Relaxed structures from a DFT study of the As vacancy at the antiphase boundary on (110) in InAs (F-43m)

They can include metastable forms and reference structures, such as a clean host or a free molecule. Learned potentials proposed many of the starting structures, and made any amorphous part.

A guest at one site (As63In64, charge +1), relaxed in r2SCAN:
127
Lattice="8.6396 -6.1091 0 8.6396 6.1091 0 0 0 34.6394" pbc="T T T"
In 10.799 -2.726 0.997
As 4.321 -1.196 1.029
As 8.641 -1.197 1.005
As 12.956 -1.197 1.005
As 8.637 4.913 1.029
In 6.479 -2.722 1.054
In 6.479 3.387 1.054
In 10.799 3.381 1.085
In 8.636 0.351 3.137
In 12.961 0.35 3.137
In 8.585 -5.791 3.184
As 10.799 -4.319 3.153
In 4.372 0.317 3.185
As 6.46 -4.22 3.252
As 6.497 1.888 3.251
As 10.799 1.87 3.274
In 10.799 -2.455 4.94
As 8.584 -1.162 5.332
As 13.014 -1.162 5.332
In 6.422 -2.709 5.433
As 4.286 -1.1 5.417
In 6.534 3.398 5.433
In 10.799 3.433 5.427
As 8.67 5.006 5.413
As 10.799 1.764 7.544
As 6.445 -4.372 7.569
As 6.513 1.736 7.57
In 8.693 0.11 7.674
In 12.904 0.11 7.674
In 8.581 -5.957 7.776
In 4.372 0.158 7.78
As 10.802 -3.753 9.269
In 8.84 -1.888 9.619
In 12.761 -1.887 9.621
As 6.495 -3.231 9.726
As 6.466 2.879 9.726
In 4.289 -1.713 9.848
As 10.8 2.81 9.758
In 8.672 4.397 9.848
In 2.161 1.284 11.728
In 6.534 1.153 11.833
In 15.067 1.154 11.833
As 8.67 -0.419 11.858
As 12.931 -0.419 11.859
In 10.8 1.127 11.896
As 4.311 -0.266 12.013
As 8.651 5.844 12.013
As 6.465 -3.388 13.983
As 10.8 -3.376 13.96
As 6.496 2.721 13.983
As 10.8 2.736 13.998
In 4.323 -1.852 14.123
In 8.638 -1.862 14.073
In 12.963 -1.862 14.074
In 8.638 4.258 14.123
In 2.161 1.214 16.139
As 4.321 -0.308 16.249
As 8.637 -0.323 16.215
As 12.964 -0.323 16.215
In 6.485 1.211 16.167
In 10.8 1.2 16.168
In 15.116 1.211 16.167
As 8.64 5.801 16.249
As 6.479 -3.362 18.32
As 10.8 -3.364 18.303
As 6.481 2.747 18.32
As 10.8 2.742 18.32
In 4.318 -1.839 18.412
In 8.641 -1.839 18.392
In 12.959 -1.839 18.392
In 8.642 4.27 18.411
In 2.16 1.225 20.464
In 6.48 1.22 20.474
In 10.8 1.219 20.476
In 15.119 1.22 20.474
As 4.319 -0.3 20.564
As 8.64 -0.304 20.552
As 12.96 -0.304 20.552
As 8.642 5.809 20.564
As 6.48 -3.367 22.628
As 10.8 -3.367 22.62
As 6.48 2.742 22.628
As 10.8 2.741 22.629
In 4.319 -1.851 22.721
In 8.64 -1.851 22.713
In 12.96 -1.851 22.713
In 8.64 4.258 22.721
As 8.64 -0.194 24.845
As 12.96 -0.194 24.845
As 4.32 -0.195 24.85
In 2.16 1.381 24.885
In 6.48 1.381 24.892
In 10.8 1.381 24.893
In 15.119 1.381 24.892
As 8.64 5.915 24.85
In 6.481 -2.899 26.969
In 10.799 -2.898 26.96
As 4.32 -1.324 27.028
As 8.64 -1.322 27.023
As 12.959 -1.322 27.023
In 6.479 3.21 26.969
In 10.799 3.209 26.972
As 8.64 4.785 27.028
In 8.639 0.337 29.146
In 12.96 0.337 29.146
In 8.639 -5.776 29.151
As 6.481 -4.257 29.241
As 10.799 -4.26 29.23
In 4.32 0.333 29.151
As 6.478 1.852 29.241
As 10.799 1.853 29.245
As 4.321 -1.214 31.322
As 8.639 -1.209 31.314
As 12.959 -1.209 31.315
As 8.637 4.895 31.322
In 6.482 -2.738 31.389
In 10.799 -2.732 31.368
In 6.477 3.372 31.389
In 10.799 3.374 31.394
In 8.633 -5.794 33.479
As 10.799 -4.276 33.517
In 4.325 0.315 33.479
In 8.643 0.327 33.466
In 12.954 0.328 33.467
As 6.479 -4.263 33.552
As 6.479 1.846 33.552
As 10.799 1.858 33.563

A guest at one site (As63In64, charge +1), relaxed in r2SCAN:
127
Lattice="8.6396 -6.1091 0 8.6396 6.1091 0 0 0 34.6394" pbc="T T T"
As 4.3 -1.242 1.018
As 12.98 -1.242 1.019
As 8.64 4.897 1.017
In 6.519 -2.689 1.091
In 10.76 -2.689 1.091
In 6.507 3.337 1.095
In 10.772 3.337 1.095
As 8.64 -1.132 1.32
In 4.352 0.332 3.116
In 12.928 0.332 3.116
In 8.64 -5.838 3.185
As 6.498 -4.276 3.236
As 10.782 -4.276 3.236
As 6.526 1.801 3.27
As 10.753 1.802 3.27
In 8.64 0.198 3.75
As 4.29 -1.144 5.314
As 12.989 -1.144 5.314
As 8.64 4.873 5.324
In 6.184 -2.914 5.443
In 11.095 -2.914 5.444
In 6.464 3.359 5.39
In 10.815 3.359 5.39
In 8.64 -0.073 6.895
As 6.537 1.657 7.454
As 10.743 1.657 7.455
In 8.639 -6.017 7.589
As 6.486 -4.421 7.582
As 10.793 -4.421 7.583
In 4.362 0.146 7.621
In 12.918 0.146 7.621
In 8.64 -1.614 9.36
As 6.519 2.788 9.642
As 10.762 2.789 9.642
As 6.493 -3.211 9.697
As 10.787 -3.211 9.697
In 4.271 -1.724 9.659
In 13.009 -1.725 9.659
In 8.64 4.402 9.681
As 8.64 -0.341 11.729
In 2.15 1.223 11.839
In 6.487 1.181 11.807
In 10.792 1.182 11.807
In 15.128 1.223 11.839
As 4.3 -0.312 11.89
As 12.979 -0.312 11.889
As 8.639 5.802 11.911
As 6.477 -3.331 13.976
As 10.803 -3.331 13.976
In 8.64 -1.807 13.967
As 6.483 2.746 13.956
As 10.796 2.746 13.956
In 4.304 -1.82 14.064
In 12.975 -1.82 14.063
In 8.64 4.276 14.073
As 8.64 -0.3 16.15
In 6.481 1.232 16.142
In 10.798 1.232 16.143
As 4.313 -0.287 16.209
As 12.966 -0.287 16.209
In 2.155 1.245 16.154
In 15.124 1.245 16.153
As 8.64 5.818 16.212
As 6.479 -3.336 18.312
As 10.8 -3.336 18.312
As 6.482 2.762 18.305
As 10.798 2.762 18.305
In 4.314 -1.814 18.384
In 8.64 -1.808 18.352
In 12.965 -1.814 18.384
In 8.64 4.293 18.388
As 8.64 -0.291 20.535
In 2.158 1.245 20.473
In 6.481 1.238 20.469
In 10.799 1.238 20.469
In 15.122 1.245 20.473
As 4.317 -0.285 20.551
As 12.963 -0.285 20.551
As 8.64 5.823 20.553
As 6.48 -3.352 22.635
As 10.8 -3.352 22.635
As 6.481 2.749 22.632
As 10.798 2.749 22.632
In 4.317 -1.836 22.718
In 8.64 -1.831 22.716
In 12.963 -1.836 22.717
In 8.64 4.271 22.719
As 4.318 -0.188 24.859
As 8.64 -0.189 24.873
As 12.962 -0.188 24.859
In 2.159 1.394 24.905
In 6.479 1.389 24.905
In 10.8 1.389 24.905
In 15.12 1.393 24.905
As 8.64 5.922 24.859
In 6.48 -2.894 26.992
In 10.799 -2.894 26.992
As 4.317 -1.317 27.041
As 12.962 -1.317 27.041
In 6.482 3.21 26.991
In 10.798 3.21 26.991
As 8.64 4.793 27.04
As 8.64 -1.317 27.061
In 8.64 -5.773 29.173
In 4.312 0.333 29.175
In 8.64 0.322 29.224
In 12.967 0.333 29.176
As 6.483 -4.248 29.27
As 10.797 -4.248 29.27
As 6.48 1.844 29.264
As 10.8 1.844 29.264
As 4.31 -1.219 31.343
As 12.97 -1.219 31.343
As 8.64 4.888 31.339
In 6.484 -2.731 31.427
In 10.795 -2.731 31.427
As 8.64 -1.198 31.436
In 6.485 3.353 31.421
In 10.794 3.353 31.421
In 8.64 -5.786 33.487
In 4.302 0.311 33.502
In 12.978 0.311 33.503
As 6.489 -4.252 33.594
As 10.791 -4.252 33.594
As 6.477 1.818 33.585
As 10.802 1.817 33.585
In 8.64 0.293 33.658

A guest at one site (As63In64, charge +1), relaxed in r2SCAN:
127
Lattice="8.6396 -6.1091 0 8.6396 6.1091 0 0 0 34.6394" pbc="T T T"
As 4.248 -1.259 0.93
As 8.628 -1.318 1.007
As 8.599 4.93 1.035
In 6.43 -2.789 1.054
As 12.752 -1.436 1.072
In 10.696 3.336 1.061
In 6.428 3.396 1.053
In 10.577 -3.147 1.335
In 9.001 -5.407 2.925
In 4.671 0.068 3.107
In 8.707 0.276 3.092
In 12.981 0.261 3.074
As 6.528 -4.326 3.205
As 10.838 1.828 3.236
As 6.555 1.867 3.232
As 8.748 5.117 5.11
As 4.329 -1.199 5.344
As 8.614 -1.202 5.289
As 13.029 -1.186 5.288
In 6.477 -2.789 5.358
In 10.764 3.426 5.359
In 6.621 3.49 5.352
In 10.825 -2.481 5.771
In 8.656 -5.99 7.508
As 6.517 -4.371 7.524
As 6.562 1.823 7.49
As 10.824 1.774 7.492
As 10.837 -4.413 7.588
In 4.437 0.21 7.591
In 8.671 0.182 7.592
In 12.983 0.188 7.592
As 6.511 -3.235 9.697
As 10.829 -3.22 9.734
In 4.361 -1.645 9.661
In 8.662 -1.648 9.673
In 12.989 -1.64 9.674
As 6.517 2.895 9.697
As 10.836 2.89 9.679
In 8.676 4.465 9.65
In 6.505 1.238 11.845
In 10.828 1.246 11.84
As 4.348 -0.284 11.919
As 8.668 -0.276 11.922
As 12.983 -0.278 11.928
In 2.185 1.228 11.873
In 15.144 1.236 11.852
As 8.664 5.828 11.908
As 6.5 -3.322 13.997
As 10.817 -3.32 14.008
As 6.496 2.787 13.994
As 10.817 2.787 13.993
In 4.339 -1.8 14.088
In 8.658 -1.795 14.089
In 12.977 -1.798 14.093
In 8.656 4.31 14.078
As 4.33 -0.274 16.232
As 8.65 -0.273 16.235
As 12.97 -0.272 16.237
In 2.169 1.25 16.175
In 6.49 1.252 16.167
In 10.81 1.252 16.166
In 15.131 1.252 16.169
As 8.649 5.833 16.226
As 6.483 -3.336 18.329
As 10.802 -3.335 18.333
As 6.482 2.774 18.327
As 10.802 2.774 18.327
In 4.322 -1.811 18.398
In 8.642 -1.81 18.401
In 12.962 -1.81 18.402
In 8.642 4.299 18.395
In 2.155 1.234 20.482
In 6.474 1.234 20.477
In 10.794 1.234 20.477
In 15.114 1.234 20.479
As 4.315 -0.29 20.564
As 8.634 -0.29 20.566
As 12.954 -0.29 20.567
As 8.634 5.819 20.561
As 6.466 -3.37 22.64
As 10.787 -3.369 22.643
As 6.467 2.739 22.638
As 10.787 2.738 22.639
In 4.306 -1.854 22.718
In 8.627 -1.854 22.72
In 12.947 -1.853 22.722
In 8.627 4.255 22.714
As 4.297 -0.212 24.855
As 8.618 -0.215 24.859
As 12.938 -0.213 24.862
In 2.138 1.364 24.903
In 6.459 1.362 24.898
In 10.777 1.361 24.898
In 15.099 1.363 24.9
As 8.618 5.897 24.85
In 6.45 -2.929 26.984
In 10.773 -2.934 26.993
As 4.288 -1.356 27.026
As 8.613 -1.355 27.033
As 12.932 -1.355 27.035
In 6.454 3.182 26.978
In 10.768 3.174 26.984
As 8.613 4.759 27.023
In 8.607 -5.811 29.146
In 4.282 0.289 29.152
In 8.598 0.285 29.166
In 12.927 0.285 29.171
As 6.441 1.804 29.24
As 6.442 -4.302 29.25
As 10.766 -4.297 29.266
As 10.764 1.798 29.25
As 4.282 -1.262 31.319
As 8.574 -1.283 31.328
As 12.921 -1.275 31.339
As 8.597 4.827 31.285
In 6.414 -2.825 31.428
In 10.75 -2.776 31.422
In 6.442 3.305 31.397
In 10.764 3.317 31.397
In 8.606 -5.879 33.438
In 4.282 0.327 33.431
In 8.623 0.241 33.481
In 12.868 0.179 33.548
As 6.404 -4.384 33.577
As 10.736 -4.317 33.575
As 6.476 1.8 33.574
As 10.763 1.787 33.563

A guest at one site (As63In64, charge +1), relaxed in r2SCAN:
127
Lattice="8.6396 -6.1091 0 8.6396 6.1091 0 0 0 34.6394" pbc="T T T"
As 4.3 -1.162 1.01
As 12.98 -1.162 1.01
As 8.64 4.83 1.003
In 6.139 -2.988 1.091
In 11.14 -2.988 1.091
In 6.449 3.328 1.088
In 10.83 3.328 1.087
In 8.639 0.138 2.597
In 8.639 -5.867 3.13
In 4.368 0.307 3.212
In 12.911 0.307 3.212
As 6.552 1.768 3.206
As 10.726 1.768 3.206
As 6.492 -4.316 3.292
As 10.786 -4.316 3.292
As 8.639 -1.143 5.04
As 4.294 -1.253 5.313
As 12.985 -1.252 5.313
As 8.639 4.9 5.316
In 6.519 -2.676 5.404
In 10.759 -2.676 5.404
In 6.517 3.335 5.37
In 10.762 3.335 5.37
In 8.639 0.117 7.417
As 6.488 -4.36 7.504
As 10.79 -4.36 7.504
As 6.478 1.703 7.496
As 10.8 1.703 7.496
In 8.639 -5.946 7.587
In 4.298 0.15 7.567
In 12.98 0.15 7.567
In 8.639 -1.666 9.576
As 6.476 -3.234 9.682
As 10.802 -3.234 9.682
In 4.304 -1.67 9.652
In 12.974 -1.67 9.652
As 6.485 2.845 9.67
As 10.793 2.845 9.67
In 8.639 4.429 9.651
In 2.157 1.223 11.831
In 6.479 1.214 11.827
In 10.799 1.214 11.827
In 15.122 1.223 11.831
As 4.314 -0.299 11.908
As 8.639 -0.305 11.854
As 12.964 -0.299 11.908
As 8.639 5.808 11.905
As 6.479 -3.331 13.983
As 10.799 -3.331 13.983
In 8.639 -1.804 14.044
As 6.481 2.77 13.981
As 10.797 2.77 13.981
In 4.316 -1.81 14.076
In 12.963 -1.81 14.076
In 8.639 4.299 14.075
As 4.317 -0.279 16.225
As 8.639 -0.284 16.209
As 12.961 -0.279 16.225
In 6.48 1.246 16.157
In 10.798 1.246 16.157
In 2.158 1.251 16.158
In 15.121 1.251 16.158
As 8.639 5.829 16.225
As 6.479 -3.331 18.324
As 10.8 -3.331 18.324
As 6.481 2.773 18.324
As 10.798 2.773 18.324
In 4.317 -1.805 18.395
In 8.64 -1.804 18.39
In 12.962 -1.805 18.395
In 8.64 4.302 18.394
In 2.158 1.249 20.479
In 6.481 1.244 20.479
In 10.798 1.244 20.479
In 15.121 1.249 20.479
As 4.317 -0.279 20.566
As 8.64 -0.283 20.571
As 12.962 -0.279 20.566
As 8.64 5.829 20.565
As 6.48 -3.347 22.645
As 10.799 -3.347 22.645
As 6.482 2.751 22.647
As 10.797 2.751 22.647
In 4.315 -1.835 22.723
In 8.64 -1.827 22.744
In 12.964 -1.835 22.723
In 8.64 4.275 22.723
As 4.315 -0.189 24.869
As 8.64 -0.194 24.917
As 12.964 -0.189 24.869
In 2.16 1.394 24.906
In 6.479 1.384 24.91
In 10.8 1.384 24.91
In 15.12 1.394 24.906
As 8.64 5.923 24.867
In 6.48 -2.892 26.991
In 10.8 -2.892 26.991
As 4.313 -1.318 27.049
As 12.967 -1.318 27.049
In 6.484 3.204 26.993
In 10.796 3.204 26.993
As 8.64 4.789 27.044
As 8.64 -1.324 27.109
In 8.64 -5.768 29.158
In 4.303 0.333 29.175
In 12.977 0.332 29.175
As 6.49 -4.24 29.274
As 10.79 -4.241 29.274
In 8.64 0.305 29.304
As 6.481 1.826 29.267
As 10.8 1.826 29.267
As 4.295 -1.256 31.319
As 12.985 -1.256 31.319
As 8.64 4.885 31.319
In 6.517 -2.694 31.405
In 10.764 -2.694 31.405
In 6.514 3.32 31.421
In 10.767 3.32 31.42
As 8.64 -1.141 31.606
In 4.358 0.306 33.435
In 12.923 0.306 33.435
In 8.64 -5.861 33.506
As 6.494 -4.3 33.519
As 10.787 -4.301 33.519
As 6.521 1.794 33.59
As 10.76 1.795 33.59
In 8.641 0.194 34.03
